Computed properties of CsInZnSe2 (Cmme)

This crystal was derived from CsAuZnSe2 (Cmme; itself a constructed crystal) by replacing Au by In.

Method
We optimised the atoms and lattice with plane-wave r2SCAN in our DFT code, keeping the symmetry. We then ran G0W0@r2SCAN (VASP) on the result. For comparison we relaxed it with PBEsol (our DFT code) and the machine-learned potential MACE-MPA-0.

Computing times, on virtual CPUs of a shared AMD EPYC server
Method | k-points | One run
r2SCAN (our DFT code) | 6×6×5 | 2.6 min on 1 CPU
r2SCAN (VASP) | 6×6×5 | not given
PBEsol (our DFT code) | 6×6×5 | 1.7 min on 1 CPU
r2SCAN+D4 (our DFT code) | 6×6×5 | 87 s on 1 CPU
HSE06 (our DFT code) | 6×6×5 | 2 min on 12 CPUs
G0W0@r2SCAN (VASP) | 2×2×2 | not given
evGW0@r2SCAN (VASP) | 2×2×2 | not given
MACE-MPA-0 | n/a | under 1 s on 1 CPU
One run is the wall time to compute the 10-atom cell from scratch, at fixed geometry with those k-points, plus any analysis of its bands, orbitals and charges, which differs between methods.

The cell's proportions changed by 23% as it relaxed. A machine-learned potential finds that this structure, once disturbed, distorts and gains at least 80 meV per atom. The G0W0@r2SCAN k-mesh misses a band edge, which was reached by a step of 0.09 eV along the r2SCAN bands.

Properties
Method | Band gap (eV) | Formation energy (eV/atom) | Volume per atom (Å³) | Highest TO phonon at Γ (cm⁻¹)
r2SCAN | 0.35 | −0.797 | 34.01 | n/a
G0W0@r2SCAN | 0.47 | n/a | n/a | n/a
PBEsol | 0.09 | −0.623 | 32.68 | 214
MACE-MPA-0 | n/a | −0.663 | 36.71 | 198

In r2SCAN the gap is indirect; the valence edge is mainly In p and Se p; the conduction edge is mainly In s and Se p. The self-consistent evGW0@r2SCAN in the program VASP gives a band gap of 0.51 eV.

Stability
At 0 K, PBEsol finds it unstable against strain.

Structure
The crystal is orthorhombic (Cmme). Its primitive cell in extended XYZ format, in Å:
10
Lattice="2.9382 -7.4432 0 2.9382 7.4432 0 0 0 7.7748" pbc="T T T"
Zn 4.407 0 0
Zn 1.469 0 0
Se 2.938 1.469 6.408
Se 2.938 -1.469 1.367
Se 2.938 5.974 6.408
Se 2.938 -5.974 1.367
Cs 2.938 3.722 1.561
Cs 2.938 -3.722 6.213
In 2.938 0 3.887
In 0 0 3.887